Relaxed crystal structures

TaRe2Mn (Fm-3m), relaxed in r2SCAN:
{"group": "Fm-3m", "cell": {"a": 6.227}, "sites": [["Mn", "4a", 0, 0, 0], ["Ta", "4b", 0.5, 0.5, 0.5], ["Re", "8c", 0.25, 0.25, 0.25]]}

Re3Mn (P63/mmc), relaxed in r2SCAN:
{"group": "P6_3/mmc", "cell": {"a": 5.404, "c": 4.477}, "sites": [["Mn", "2c", "1/3", "2/3", 0.25], ["Re", "6h", 0.8331, 0.6662, 0.25]]}

W3Mn (Fm-3m), relaxed in r2SCAN:
{"group": "Fm-3m", "cell": {"a": 6.23}, "sites": [["Mn", "4a", 0, 0, 0], ["W", "4b", 0.5, 0.5, 0.5], ["W", "8c", 0.25, 0.25, 0.25]]}

V2MnOs (Fm-3m), relaxed in r2SCAN:
{"group": "Fm-3m", "cell": {"a": 6.002}, "sites": [["Mn", "4a", 0, 0, 0], ["Os", "4b", 0.5, 0.5, 0.5], ["V", "8c", 0.25, 0.25, 0.25]]}

V2ReMn (P4/mmm), relaxed in r2SCAN:
{"group": "P4/mmm", "cell": {"a": 3.021, "c": 5.946}, "sites": [["Mn", "1a", 0, 0, 0], ["Re", "1b", 0, 0, 0.5], ["V", "2h", 0.5, 0.5, 0.2495]]}

V2ReMn (P4/mmm), relaxed in r2SCAN:
{"group": "P4/mmm", "cell": {"a": 3.014, "c": 11.92}, "sites": [["Mn", "2g", 0, 0, 0.1218], ["Re", "2g", 0, 0, 0.3723], ["V", "1c", 0.5, 0.5, 0], ["V", "2h", 0.5, 0.5, 0.2487], ["V", "1d", 0.5, 0.5, 0.5]]}
